Relaxed point defects in Sc2Ti2N3 (C2/m)

Each is one defect in a periodic cell, named by the atoms that it adds and removes. Nearby atoms may have rearranged, and its site needn't be the most stable one. Unless it was free, the lattice is the bulk crystal's, which may come from another functional.

One interstitial Ni atom (N30NiSc20Ti20), relaxed in r2SCAN with the lattice free:
71
Lattice="-3.9067 -7.8183 -5.1446 3.9067 -7.8184 5.1446 -10.5635 0 -0.0157" pbc="T T T"
Sc -10.633 -7.793 -4.422
N -12.148 -9.363 -3.834
N -6.928 -7.787 -3.849
N -12.152 -6.23 -3.83
Ti -8.165 -9.363 -3.356
Ti -2.871 -7.817 -3.35
Ti -8.157 -6.236 -3.345
Ni -4.589 -9.363 -2.572
Ti -11.585 -12.49 -1.815
Ti -6.307 -10.908 -1.794
Ti -11.577 -9.363 -1.804
Ti -6.307 -7.817 -1.794
Ti -11.585 -6.236 -1.815
Ti -6.302 -4.697 -1.799
Ti -11.579 -3.13 -1.846
N -7.59 -12.496 -1.33
N -2.251 -10.939 -1.295
N -7.594 -9.363 -1.326
N -2.251 -7.787 -1.295
N -7.59 -6.23 -1.33
N -2.302 -4.681 -1.331
N -7.57 -3.111 -1.321
Sc -3.85 -3.122 -0.752
Sc -9.106 -14.054 -0.735
Sc -3.824 -12.475 -0.719
Sc -9.109 -10.933 -0.738
Sc -9.109 -7.793 -0.738
Sc -3.824 -6.25 -0.719
Sc -9.106 -4.672 -0.735
Sc -9.108 -1.545 -0.745
Sc -3.759 -9.363 -0.555
N -10.556 -3.118 -0.066
N -5.276 -14.045 -0.001
N -10.559 -12.5 -0.014
N -10.555 -9.363 -0.021
N -10.559 -6.226 -0.014
N -5.276 -4.681 -0.001
N -5.28 -1.545 0.005
N -5.279 -10.937 0.051
N -5.279 -7.789 0.051
Sc -1.513 -1.545 0.556
Sc -1.448 -14.069 0.72
Sc -6.729 -12.49 0.72
Sc -6.727 -9.363 0.73
Sc -6.729 -6.235 0.72
Sc -1.448 -4.657 0.72
Sc -6.726 -3.115 0.722
Sc -1.422 -10.941 0.752
Sc -1.422 -7.785 0.752
N -2.97 -12.499 1.331
N -8.265 -10.929 1.306
N -8.265 -7.796 1.306
N -2.97 -6.227 1.331
N -8.245 -4.677 1.315
N -3.021 -3.12 1.295
N -2.942 -9.363 1.405
Ti 1.031 -12.515 1.799
Ti -4.257 -10.948 1.831
Ti 1.033 -9.363 1.781
Ti -4.257 -7.777 1.831
Ti 1.031 -6.211 1.799
Ti -4.251 -4.672 1.8
Ti 1.036 -3.09 1.794
Ti -7.672 -7.777 3.298
Ti -2.396 -6.211 3.346
Ti -2.398 -9.363 3.364
N 1.577 -9.363 3.74
N -3.664 -7.796 3.824
N 1.604 -6.227 3.814
Sc 0.057 -7.785 4.393
N -6.65 -7.789 5.078
